Relaxed structures: Co3PtN

Biaxial strain was applied to Co3PtN in the (001) plane. Positive strain is tensile. Indices refer to the conventional cell of the ordered crystal (Pm-3m). The atoms and the rest of the lattice relaxed, so that the only stress is the imposed one.

Co3PtN (Pm-3m), -2% biaxial strain in the (001) plane, spin-polarized, relaxed in r2SCAN:
{"group": "P4/mmm", "cell": {"a": 3.714, "c": 3.855}, "sites": [["Co", "1c", 0.5, 0.5, 0], ["Co", "2e", 0, 0.5, 0.5], ["N", "1d", 0.5, 0.5, 0.5], ["Pt", "1a", 0, 0, 0]]}

Co3PtN (Pm-3m), -2% biaxial strain in the (001) plane, spin-polarized, relaxed in PBEsol:
{"group": "P4/mmm", "cell": {"a": 3.674, "c": 3.808}, "sites": [["Co", "1c", 0.5, 0.5, 0], ["Co", "2e", 0, 0.5, 0.5], ["N", "1d", 0.5, 0.5, 0.5], ["Pt", "1a", 0, 0, 0]]}

Co3PtN (Pm-3m), -2% biaxial strain in the (001) plane, spin-polarized, relaxed in HSE06:
{"group": "P4/mmm", "cell": {"a": 3.748, "c": 3.988}, "sites": [["Co", "1c", 0.5, 0.5, 0], ["Co", "2e", 0, 0.5, 0.5], ["N", "1d", 0.5, 0.5, 0.5], ["Pt", "1a", 0, 0, 0]]}

Co3PtN (Pm-3m), -1% biaxial strain in the (001) plane, spin-polarized, relaxed in r2SCAN:
{"group": "P4/mmm", "cell": {"a": 3.752, "c": 3.821}, "sites": [["Co", "1c", 0.5, 0.5, 0], ["Co", "2e", 0, 0.5, 0.5], ["N", "1d", 0.5, 0.5, 0.5], ["Pt", "1a", 0, 0, 0]]}

Co3PtN (Pm-3m), -1% biaxial strain in the (001) plane, spin-polarized, relaxed in PBEsol:
{"group": "P4/mmm", "cell": {"a": 3.712, "c": 3.778}, "sites": [["Co", "1c", 0.5, 0.5, 0], ["Co", "2e", 0, 0.5, 0.5], ["N", "1d", 0.5, 0.5, 0.5], ["Pt", "1a", 0, 0, 0]]}

Co3PtN (Pm-3m), -1% biaxial strain in the (001) plane, spin-polarized, relaxed in HSE06:
{"group": "P4/mmm", "cell": {"a": 3.786, "c": 3.954}, "sites": [["Co", "1c", 0.5, 0.5, 0], ["Co", "2e", 0, 0.5, 0.5], ["N", "1d", 0.5, 0.5, 0.5], ["Pt", "1a", 0, 0, 0]]}

Co3PtN (Pm-3m), +1% biaxial strain in the (001) plane, spin-polarized, relaxed in r2SCAN:
{"group": "P4/mmm", "cell": {"a": 3.828, "c": 3.762}, "sites": [["Co", "1c", 0.5, 0.5, 0], ["Co", "2e", 0, 0.5, 0.5], ["N", "1d", 0.5, 0.5, 0.5], ["Pt", "1a", 0, 0, 0]]}

Co3PtN (Pm-3m), +1% biaxial strain in the (001) plane, spin-polarized, relaxed in PBEsol:
{"group": "P4/mmm", "cell": {"a": 3.787, "c": 3.722}, "sites": [["Co", "1c", 0.5, 0.5, 0], ["Co", "2e", 0, 0.5, 0.5], ["N", "1d", 0.5, 0.5, 0.5], ["Pt", "1a", 0, 0, 0]]}

Co3PtN (Pm-3m), +1% biaxial strain in the (001) plane, spin-polarized, relaxed in HSE06:
{"group": "P4/mmm", "cell": {"a": 3.863, "c": 3.773}, "sites": [["Co", "1c", 0.5, 0.5, 0], ["Co", "2e", 0, 0.5, 0.5], ["N", "1d", 0.5, 0.5, 0.5], ["Pt", "1a", 0, 0, 0]]}

Co3PtN (Pm-3m), +2% biaxial strain in the (001) plane, spin-polarized, relaxed in r2SCAN:
{"group": "P4/mmm", "cell": {"a": 3.866, "c": 3.736}, "sites": [["Co", "1c", 0.5, 0.5, 0], ["Co", "2e", 0, 0.5, 0.5], ["N", "1d", 0.5, 0.5, 0.5], ["Pt", "1a", 0, 0, 0]]}

Co3PtN (Pm-3m), +2% biaxial strain in the (001) plane, spin-polarized, relaxed in PBEsol:
{"group": "P4/mmm", "cell": {"a": 3.824, "c": 3.696}, "sites": [["Co", "1c", 0.5, 0.5, 0], ["Co", "2e", 0, 0.5, 0.5], ["N", "1d", 0.5, 0.5, 0.5], ["Pt", "1a", 0, 0, 0]]}

Co3PtN (Pm-3m), +2% biaxial strain in the (001) plane, spin-polarized, relaxed in HSE06:
{"group": "P4/mmm", "cell": {"a": 3.901, "c": 3.729}, "sites": [["Co", "1c", 0.5, 0.5, 0], ["Co", "2e", 0, 0.5, 0.5], ["N", "1d", 0.5, 0.5, 0.5], ["Pt", "1a", 0, 0, 0]]}

Co3PtN (Pm-3m), +2% biaxial strain in the (001) plane, other dimensions held, spin-polarized, relaxed in r2SCAN:
{"group": "P4/mmm", "cell": {"a": 3.866, "c": 3.79}, "sites": [["Co", "1c", 0.5, 0.5, 0], ["Co", "2e", 0, 0.5, 0.5], ["N", "1d", 0.5, 0.5, 0.5], ["Pt", "1a", 0, 0, 0]]}

Co3PtN (Pm-3m), +2% biaxial strain in the (001) plane, other dimensions held, spin-polarized, relaxed in PBEsol:
{"group": "P4/mmm", "cell": {"a": 3.824, "c": 3.749}, "sites": [["Co", "1c", 0.5, 0.5, 0], ["Co", "2e", 0, 0.5, 0.5], ["N", "1d", 0.5, 0.5, 0.5], ["Pt", "1a", 0, 0, 0]]}

Co3PtN (Pm-3m), +2% biaxial strain in the (001) plane, other dimensions held, spin-polarized, relaxed in HSE06:
{"group": "P4/mmm", "cell": {"a": 3.901, "c": 3.825}, "sites": [["Co", "1c", 0.5, 0.5, 0], ["Co", "2e", 0, 0.5, 0.5], ["N", "1d", 0.5, 0.5, 0.5], ["Pt", "1a", 0, 0, 0]]}
